Relaxed structures: amorphous As44Ge6Se37S13

A learned potential made each cell by melting and quenching, and DFT then relaxed it at 0 K.

A cell of the glass, with its volume free (44 As, 6 Ge, 13 S and 37 Se atoms), relaxed in r2SCAN+rVV10:
100
Lattice="14.1692 0 0 0 14.1692 0 0 0 14.1692" pbc="T T T"
Se 13.726 7.097 0.18
S 8.939 7.995 0.206
Se 3.4 8.708 0.213
Se 11.913 10.023 0.322
As 10.344 13.541 0.258
Ge 9.921 2.797 0.443
Se 10.826 4.988 0.41
As 7.116 0.945 0.456
Se 6.893 10.748 0.531
As 6.716 8.326 0.558
As 8.649 5.882 0.916
As 1.99 1.407 2.111
Se 1.218 13.317 2.195
As 5.688 12.026 2.26
S 6.434 3.434 2.529
Se 9.947 1.834 2.642
S 3.322 4.305 2.625
As 6.498 7.275 2.99
As 9.995 10.296 3.035
As 7.859 12.998 2.965
Se 0.221 9.298 3.189
As 11.919 11.951 3.178
Se 3.933 0.76 3.31
Se 8.704 6.429 3.291
S 0.1 5.774 3.57
S 0.559 2.235 3.701
Ge 7.902 2.267 3.755
As 4.682 3.036 3.929
Se 4.963 10.474 3.902
Ge 1.563 4.206 4.02
As 7.066 9.354 4.224
S 6.989 0.328 4.441
As 11.236 8.737 4.611
Se 3.346 7.401 4.66
Ge 0.928 7.578 4.687
As 13.037 10.448 4.844
As 8.891 11.628 4.788
Se 10.826 13.111 4.997
Se 8.58 3.278 5.771
Se 5.814 5.379 6.015
S 1.945 10.801 5.99
S 2.358 4.118 6.114
As 0.432 13.83 6.186
As 2.767 12.86 6.263
S 6.681 8.759 6.369
As 3.5 6.026 6.629
As 8.597 7.516 6.719
Se 10.253 9.263 6.746
Se 0.171 7.794 6.834
As 13.643 3.067 6.983
Ge 6.604 3.409 7.121
Se 4.829 1.808 7.228
As 6.88 12.882 7.408
Se 11.581 2.021 7.507
As 2.732 9.377 7.569
Se 8.747 0.232 7.723
As 1.119 1.412 7.796
Se 13.425 12.57 7.854
Se 4.725 10.688 8.196
As 3.566 12.702 8.644
As 11.761 5.636 8.684
As 5.535 0.17 8.917
As 13.978 4.542 8.899
S 8.453 7.521 8.981
Se 7.711 3.882 9.153
Se 7.551 11.575 9.316
As 6.729 6.075 9.376
As 14.083 0.044 9.496
Se 1.386 9.906 9.512
As 11.953 1.252 9.706
Se 12.749 7.633 9.686
As 9.367 13.124 9.716
As 10.761 10.069 10.349
As 2.203 11.872 10.647
Se 11.041 4.561 10.73
As 13.032 3.198 10.787
Se 3.735 7.142 10.758
Se 2.305 3.335 11.052
Se 8.416 0.606 11.219
S 12.413 11.515 11.163
As 4.676 3.514 11.468
As 11.152 7.902 11.45
Se 7.137 6.252 11.733
Se 4.233 11.168 11.746
S 9.244 10.844 11.916
As 2.216 8.214 12.282
As 4.867 5.841 12.414
Se 1.808 0.256 12.728
As 13.06 8.794 12.77
Se 1.119 6.14 12.855
Ge 11.082 11.665 12.969
As 8.181 13.416 13.152
As 1.839 2.579 13.331
Se 5.062 0.568 13.434
Se 11.464 1.315 13.523
S 7.921 2.859 13.622
Se 1 11.098 13.635
As 4.325 2.805 13.839
As 3.41 11.095 14.044
As 0.217 13.296 14.163

A cell of the glass, with its volume free (44 As, 6 Ge, 13 S and 37 Se atoms), relaxed in r2SCAN+rVV10:
100
Lattice="14.262 0 0 0 14.262 0 0 0 14.262" pbc="T T T"
Se 0.07 0.771 0.213
Se 6.157 5.059 0.194
Se 11.753 6.922 0.365
Ge 10.296 1.437 0.461
As 9.006 4.342 0.528
As 3.92 8.078 0.644
Se 7.639 8.459 0.597
As 4.599 3.176 0.827
As 12.465 9.147 0.784
Se 8.085 2.154 0.961
As 5.648 9.813 1.006
As 13.786 5.872 1.163
As 13.171 13.727 1.734
As 2.682 13.79 1.675
S 3.34 4.713 1.95
As 5.061 6.224 1.975
S 11.336 0.851 2.317
Se 4.811 12.898 2.464
S 3.122 1.541 2.553
Se 12.809 4.222 2.602
Se 8.242 12.477 2.604
S 9.519 5.103 2.672
As 0.877 2.174 2.785
S 1.83 10.676 2.758
Se 12.897 8.941 3.214
Se 5.471 9.346 3.413
As 9.837 10.877 3.445
Se 6.35 2.884 3.614
Ge 3.862 11.093 3.655
Se 0.021 0.181 3.792
As 9.096 0.003 4.02
Se 2.181 7.009 3.992
Ge 0.882 9.022 3.952
Ge 8.042 4.456 4.18
As 11.024 12.747 4.61
As 13.709 4.877 4.757
As 1.384 3.259 5.033
S 7.323 6.385 5.063
Se 8.7 10.153 5.528
As 6.758 11.734 5.553
As 5.321 2.59 5.741
As 12.445 2.925 5.654
Se 3.438 11.929 5.853
Se 9.071 3.251 5.992
Se 7.679 13.891 6.063
Se 4.117 4.659 6.189
Se 0.759 9.201 6.325
As 2.32 7.311 6.399
As 4.616 8.415 6.377
S 0.114 2.12 6.552
Ge 6.231 5.535 6.83
As 10.091 12.052 6.781
Se 10.953 6.221 6.934
Se 11.927 10.535 7.21
As 7.159 3.297 7.397
As 4.09 10.475 7.646
Se 3.595 0.616 7.691
As 11.718 4.068 7.745
S 11.526 14.063 7.651
Se 6.395 11.19 7.872
Se 5.697 7.362 8.273
As 13.115 12.425 8.257
Se 13.866 5.044 8.37
As 9.728 1.031 8.539
As 12.531 7.047 8.585
As 2.745 2.613 8.745
As 2.739 13.503 9.545
Se 13.911 1.01 9.749
Se 4.845 2.979 9.909
As 8.099 13.909 9.915
Se 9.525 11.992 10.078
Se 10.502 2.243 10.426
As 9.584 7.777 10.436
As 12.549 11.719 10.53
Se 11.405 6.241 10.601
As 1.852 1.282 10.669
As 4.822 12.742 10.742
S 2.234 5.11 10.888
Se 7.004 9.788 11.16
As 0.666 11.932 11.208
S 3.727 10.943 11.603
As 13.315 13.809 11.624
Se 8.191 6.248 11.736
As 8.808 1.183 11.8
As 4.237 4.411 11.752
Se 0.346 7.952 11.999
S 10.41 9.179 12.046
As 8.891 10.843 12.173
Se 4.476 7.633 12.649
Ge 6.841 7.958 12.669
Se 5.384 13.9 12.769
As 1.611 6.044 12.867
Se 10.124 13.952 13.142
S 3.327 2.915 13.225
Se 14.199 4.456 13.531
As 3.064 13.926 13.453
As 0.535 11.426 13.621
As 3.031 11.453 13.688
S 11.025 3.385 13.95
As 0.569 8.995 14.131

A cell of the glass, with its volume free (44 As, 6 Ge, 13 S and 37 Se atoms), relaxed in r2SCAN+rVV10:
100
Lattice="14.1488 0 0 0 14.1488 0 0 0 14.1488" pbc="T T T"
As 9.067 4.021 0.053
S 10.497 2.233 0.225
Se 0.063 2.326 0.428
As 6.685 3.194 0.541
Se 13.168 5.971 0.512
S 4.96 10.237 0.487
Se 3.721 1.182 0.883
As 6.983 11.125 1.03
As 6.14 6.962 1.141
Ge 12.023 11.793 1.157
S 2.753 4.814 1.3
Se 8.497 7.525 1.356
As 0.15 8.972 1.439
S 12.081 9.624 1.547
Ge 2.07 2.731 1.653
Se 9.879 12.601 1.696
Se 13.814 13.043 2.117
Se 6.913 0.31 2.281
As 14.074 5.363 2.627
As 1.772 10.488 2.66
As 4.83 1.311 3.038
Se 2.643 8.269 3.067
As 0.305 7.692 3.524
As 8.487 9.841 3.628
Se 8.156 3.938 3.706
As 13.653 1.811 3.833
Se 11.917 5.167 3.751
S 1.735 2.415 3.866
As 3.278 13.656 3.921
Ge 8.063 1.544 3.955
S 6.409 8.99 4.042
Se 4.811 11.819 4.128
Ge 10.078 12.768 4.073
Ge 13.64 12.442 4.404
Se 10.273 0.948 4.532
S 1.02 10.877 4.829
Se 8.133 11.876 4.994
Se 11.659 11.367 5.089
Se 4.523 4.678 5.18
As 7.426 7.284 5.155
S 9.396 8.407 5.15
As 12.504 3.478 5.347
Ge 6.663 3.73 5.54
Se 13.704 0.3 5.693
S 6.654 1.481 5.719
S 3.17 0.282 6.044
As 3.918 10.722 6.091
Se 0.41 4.166 6.376
Se 13.009 7.263 6.532
As 6.178 10.162 7.098
Se 6.451 7.77 7.325
As 3.657 4.124 7.35
As 4.084 12.881 7.395
Se 7.517 4.531 7.586
As 13.043 9.256 7.847
As 13.413 5.409 8.084
Se 1.318 8.998 8.115
As 7.528 12.912 8.151
As 10.619 0.743 8.271
Se 10.165 7.383 8.365
Se 9.46 11.482 8.409
As 3.745 6.296 8.635
As 5.679 3.338 8.664
S 2.295 12.64 8.761
S 10.849 2.906 9.006
Se 5.177 10.129 9.286
As 1.335 5.81 9.443
Se 12.399 0.075 9.675
As 8.622 0.325 9.791
As 12.059 7.959 9.771
As 8.808 8.697 9.96
As 6.043 12.244 10.052
Se 1.306 3.683 10.293
Se 4.847 4.933 10.268
As 9.341 5.187 10.266
As 1.809 9.369 10.424
As 3.196 13.963 10.367
Se 14.108 10.88 10.608
As 9.765 12.433 10.63
As 12.041 2.405 10.876
S 10.791 9.371 10.988
Se 8.038 6.938 11.403
As 0.744 7.268 11.376
Se 1.166 0.554 11.497
Se 11.257 5.02 11.555
As 7.719 11.304 11.569
As 8.513 3.238 11.927
Se 3.651 12.444 12.201
As 10.138 1.409 12.265
Se 2.81 6.771 12.528
Se 6.462 2.081 12.554
As 0.175 11.246 12.949
As 2.469 4.46 13.141
Se 12.268 12.481 13.062
As 14.1 4.278 13.182
As 1.64 13.242 13.315
As 5.874 8.587 13.368
Se 7.375 12.777 13.425
Se 6.115 5.267 13.588
As 8.226 9.336 13.883

A cell of the glass, with its volume free (44 As, 6 Ge, 13 S and 37 Se atoms), relaxed in r2SCAN+rVV10:
100
Lattice="14.1278 0 0 0 14.1278 0 0 0 14.1278" pbc="T T T"
Se 9.559 1.025 0.047
As 4.075 11.932 0.124
As 7.562 2.306 0.32
Se 13.041 7.279 0.343
Se 12.922 0.66 0.501
Se 6.424 12.111 0.886
As 1.15 9.982 0.996
S 2.402 3.174 1.08
As 3.649 9.716 1.144
As 11.244 2.273 1.336
As 11.414 13.217 1.5
S 5.541 5.108 1.839
Se 2.862 12.835 2.01
Se 2.21 6.752 2.083
Se 6.48 1.458 2.319
Se 9.467 9.806 2.338
Ge 3.387 4.704 2.372
Se 6.188 8.701 2.377
S 8.938 4.305 2.608
Se 12.843 11.578 2.551
Ge 6.793 3.693 3.077
As 0.18 2.233 3.201
As 10.865 0.741 3.317
Se 12.936 4.177 3.286
As 8.246 8.124 3.589
Se 4.734 12.716 3.723
Ge 11.128 10.462 3.836
S 3.5 3.887 4.448
Se 1.999 10.067 4.4
Se 12.872 8.959 4.529
Se 12.911 0.767 4.575
As 5.347 9.246 4.556
As 9.418 4.028 4.84
Se 4.572 6.972 4.927
As 8.275 12.356 4.902
As 14.06 10.986 4.978
As 1.812 2.524 5.147
As 14.017 5.565 5.076
Se 10.264 6.277 5.282
Se 7.029 4.11 5.395
S 7.463 9.186 5.446
As 3.558 11.659 5.48
Se 8.397 0.578 5.618
S 10.349 11.578 5.616
S 1.943 13.234 5.943
S 0.618 3.901 6.412
Se 4.975 1.296 6.794
As 12.05 5.646 6.783
Se 1.219 7.528 6.873
Se 6.927 11.921 6.869
As 3.548 6.762 7.069
As 7.015 0.13 7.545
As 11.385 0.305 7.609
Ge 3.163 14.106 7.601
Se 11.822 7.888 7.719
S 13.104 13.018 7.93
Se 4.369 8.806 7.998
As 8.833 3.47 8.189
Se 7.266 6.684 8.33
Se 12.37 2.367 8.509
Se 1.579 1.299 8.764
As 0.747 9.851 8.805
Se 3.987 12.181 8.765
As 0.626 6.266 8.886
As 9.37 5.763 9.055
As 5.621 5.189 9.228
Se 10.902 10.569 9.367
As 13.285 8.092 9.643
As 9.884 14.043 9.654
Ge 10.377 2.341 9.761
As 6.988 3.222 9.813
As 2.844 9.031 9.907
Ge 12.612 12.132 9.927
S 2.352 6.845 10.226
As 3.276 2.102 10.293
As 5.215 13.528 10.358
Se 0.422 11.211 10.85
Se 12.098 5.163 10.978
Se 8.715 8.531 10.986
As 8.505 4.676 11.134
S 5.224 5.883 11.349
Se 11.581 13.713 11.339
S 6.123 11.777 11.439
As 9.733 10.705 11.517
As 3.181 0.011 11.638
Se 1.845 3.255 11.835
As 10.682 3.611 11.899
As 6.582 1.109 12.54
As 11.442 7.687 12.722
As 6.986 5.689 12.776
As 7.412 12.882 12.988
As 8.027 7.935 13.189
As 0.663 8.411 13.259
Se 11.236 10.136 13.256
As 3.708 3.398 13.372
Se 4.161 8.28 13.392
As 4.366 0.945 13.569
As 2.368 6.704 13.784
S 9.801 6.713 13.984
Se 1.087 12.132 14.081

A cell of the glass, with its volume free (44 As, 6 Ge, 13 S and 37 Se atoms), relaxed in r2SCAN+rVV10:
100
Lattice="14.0922 0 0 0 14.0922 0 0 0 14.0922" pbc="T T T"
Ge 9.545 12.938 0.023
Se 9.372 3.686 0.179
Se 1.736 5.45 0.4
S 11.615 12.12 0.377
Se 0.872 12.994 0.715
As 2.021 3.08 0.787
As 5.507 7.78 0.854
Se 9.384 7.372 0.983
Se 14.079 9.203 1.038
S 4.656 0.408 1.108
Ge 6.259 12.903 1.148
As 13.533 5.545 1.29
As 3.494 10.623 1.535
As 12.796 2.493 1.566
Ge 8.828 5.271 1.854
Se 8.366 13.529 2.037
As 10.302 2.525 2.117
Se 5.702 10.989 2.432
As 1.067 0.235 2.791
Se 3.366 3.442 2.793
As 6.566 5.026 2.807
As 0.169 7.417 2.773
Ge 4.944 1.68 2.947
As 4.048 7.197 2.899
As 8.499 8.632 2.883
Se 10.415 10.076 2.887
S 13.693 4.031 2.966
Se 12.822 0.659 3.125
S 2.95 9.145 3.164
Se 7.056 2.728 3.272
S 10.305 4.422 3.335
Se 12.155 7.182 3.84
As 13.603 11.153 4.017
Se 1.362 12.644 4.462
S 9.051 7.271 4.639
Se 4.934 0.046 4.658
Se 5.608 7.886 4.659
As 7.144 6.074 5.038
As 10.546 10.319 5.28
S 11.952 12.063 5.281
Se 0.27 9.574 5.694
Se 9.291 2.271 5.92
As 11.702 2.629 5.877
As 12.295 8.435 5.897
As 8.664 14.046 6.064
Se 1.238 2.445 6.18
Se 4.747 3.923 6.17
Se 6.507 11.223 6.179
As 6.264 1.249 6.289
S 12.359 0.847 7.094
Ge 2.777 3.847 7.332
Se 11.594 4.39 7.6
As 6.128 9.32 7.623
Se 1.898 6.053 7.772
As 4.172 6.814 7.931
Se 3.736 9.216 7.873
S 10.013 11.613 8.137
Se 5.225 0.208 8.222
As 0.012 1.843 8.186
Ge 6.787 12.528 8.164
Se 9.521 8.291 8.29
As 8.954 13.587 8.5
As 1.123 13.745 8.653
As 7.746 5.552 8.873
As 10.214 3.039 9.04
Se 6.683 3.399 9.166
Se 3.054 2.635 9.455
As 0.743 10.575 9.549
As 13.209 12.486 9.453
As 9.281 10.096 9.665
Se 6.547 10.62 9.675
As 13.6 8.457 9.972
Se 4.331 6.438 10.345
As 11.133 6.517 10.304
As 13.333 3.952 10.545
Se 11.847 2.062 10.553
As 9.371 4.843 10.552
As 6.654 6.899 10.663
As 1.92 0.232 10.995
As 2.407 3.978 11.413
As 6.256 3.146 11.507
Se 1.18 7.69 11.543
Se 3.266 12.345 11.532
As 14.034 12.995 11.738
S 6.419 13.884 11.682
S 10.382 8.001 11.829
As 12.223 9.348 11.872
As 1.353 10.941 11.942
S 0.517 2.824 12.036
S 12.247 5.281 11.981
As 7.09 5.295 12.541
Se 9.728 0.71 12.646
As 6.267 12.013 12.934
As 7.393 1.385 13.004
Se 3.686 2.731 13.08
Se 8.472 11.071 13.145
As 13.521 7.775 13.295
Se 4.985 5.727 13.767
Se 3.853 9.098 13.814
As 12.936 13.85 13.867

A cell of the glass, with its volume free (44 As, 6 Ge, 13 S and 37 Se atoms), relaxed in r2SCAN+rVV10:
100
Lattice="14.1982 0 0 0 14.1982 0 0 0 14.1982" pbc="T T T"
As 7.626 4.59 0.075
Se 11.755 4.879 0.268
As 4.381 6.58 0.33
As 10.416 6.861 0.719
As 10.698 0.795 1.073
S 8.675 9.474 1.069
S 8.874 13.66 1.053
Ge 10.741 10.302 1.243
Se 12.23 8.467 1.25
Se 5.273 0.915 1.45
Se 2.637 12.598 1.672
As 4.734 9.087 1.902
Se 1.223 5.798 2.108
As 5.856 11.297 2.223
As 2.526 2.413 2.36
Se 9.719 2.439 2.496
As 11.455 4.238 2.596
S 5.689 4.253 2.928
Se 9.839 6.011 2.919
As 3.547 0.218 2.957
S 10.879 11.685 3.02
As 7.749 9.892 3.122
S 6.353 8.11 3.203
As 6.225 2.103 3.333
As 0.625 7.747 3.403
As 1.768 11.388 3.539
Se 0.626 2.588 3.889
As 14.041 12.854 4.107
As 4.115 3.201 4.156
As 12.598 10.811 4.202
As 1.352 4.873 4.372
Se 2.798 7.931 4.524
As 5.537 11.211 4.695
S 6.735 13.169 4.676
Se 13.647 6.277 4.966
As 3.196 11.67 5.543
Se 11.829 2.976 5.603
Se 8.478 3.983 5.587
Se 8.756 7.836 5.66
Se 9.872 0.282 5.929
Se 5.213 5.936 6.144
As 4.12 13.877 6.368
Ge 7.539 5.967 6.521
Se 14.165 12.784 6.515
Ge 7.998 13.159 6.548
As 12.046 11.54 6.553
As 2.02 8.858 6.652
As 7.383 9.389 6.903
Se 9.058 11.085 7.115
As 13.418 2.091 7.179
As 10.224 3.757 7.224
Se 4.245 9.316 7.431
Se 12.663 9.354 7.46
Se 2.39 0.696 7.719
Se 0.101 4.26 7.685
Se 6.199 1.901 7.751
Se 2.138 6.814 8.01
As 9.735 1.414 8.051
As 4.505 7.022 8.239
Se 5.08 12.521 8.151
As 6.971 13.978 8.645
Se 8.054 5.988 8.837
Ge 4.124 1.862 8.923
S 3.461 3.988 9.063
Ge 7.948 8.38 9.115
Se 1.364 11.042 9.088
As 11.941 1.869 9.226
As 1.335 3.348 9.543
As 13.183 10.4 9.565
Se 13.131 14.142 10.031
Se 9.795 9.208 10.345
S 6.377 8.871 10.66
S 13.556 8.551 10.771
As 2.578 9.898 10.788
As 0.555 5.206 10.942
Se 11.226 5.309 10.998
As 2.602 13.645 11.017
Se 4.476 0.972 11.111
As 9.352 3.884 11.059
As 12.879 3.659 11.339
Se 5.857 4.954 11.262
S 9.659 0.271 11.765
As 8.011 5.695 12.04
Se 3.638 11.722 12.03
As 8.079 9.396 12.082
Se 7.383 11.755 12.202
As 0.573 9.799 12.277
As 13.026 0.537 12.436
As 2.924 6.892 12.592
S 0.571 1.925 12.813
Se 1.949 4.713 12.842
As 10.004 2.079 13.076
Ge 9.238 12.782 13.206
As 1.929 0.139 13.293
Se 11.16 11.377 13.326
S 0.069 13.022 13.271
Se 7.648 2.302 13.571
As 5.251 4.463 13.556
Se 1.333 8.2 13.858
S 5.552 8.481 14.043
